Relaxed crystal structures

Mn2O3 (R-3), relaxed in PBE:
{"group": "R-3", "cell": {"a": 5.01, "c": 13.904}, "sites": [["Mn", "6c", 0, 0, 0.1379], ["Mn", "6c", 0, 0, 0.3455], ["O", "18f", 0.0159, 0.3715, 0.9226]]}

Mn4As3O (Pm), relaxed in r2SCAN:
{"group": "Pm", "cell": {"a": 3.757, "b": 5.774, "c": 6.183, "beta": 100.08}, "sites": [["Mn", "2c", 0, 0.2504, 0], ["Mn", "2c", 0.3306, 0.2626, 0.4598], ["As", "1a", 0.4474, 0, 0.812], ["As", "1a", 0.7972, 0, 0.2959], ["As", "1b", 0.8787, 0.5, 0.6576], ["O", "1b", 0.2159, 0.5, 0.2003]]}

BaMnO3 (Pm-3m), relaxed in r2SCAN:
{"group": "Pm-3m", "cell": {"a": 3.899}, "sites": [["Ba", "1b", 0.5, 0.5, 0.5], ["Mn", "1a", 0, 0, 0], ["O", "3d", 0.5, 0, 0]]}

BaMn2O2(AsO4) (I4mm), relaxed in r2SCAN:
{"group": "I4mm", "cell": {"a": 5.627, "c": 7.56}, "sites": [["Ba", "2a", 0, 0, 0.02], ["As", "2a", 0, 0, 0.6032], ["Mn", "4b", 0, 0.5, 0.2474], ["O", "4b", 0, 0.5, -0.0112], ["O", "8c", 0.2179, 0.2179, 0.7279]]}

BaMn2O2(AsO4) (Cm), relaxed in r2SCAN:
{"group": "Cm", "cell": {"a": 9.975, "b": 5.408, "c": 5.573, "beta": 122.64}, "sites": [["Ba", "2a", 0, 0, 0], ["Mn", "2a", 0.236, 0, 0.7142], ["Mn", "2a", 0.7604, 0, 0.3008], ["As", "2a", 0.4231, 0, 0.306], ["O", "2a", 0.0277, 0, 0.534], ["O", "2a", 0.49, 0, 0.0639], ["O", "4b", 0.2625, 0.2513, 0.5389], ["O", "4b", 0.2735, 0.2357, 0.0723]]}
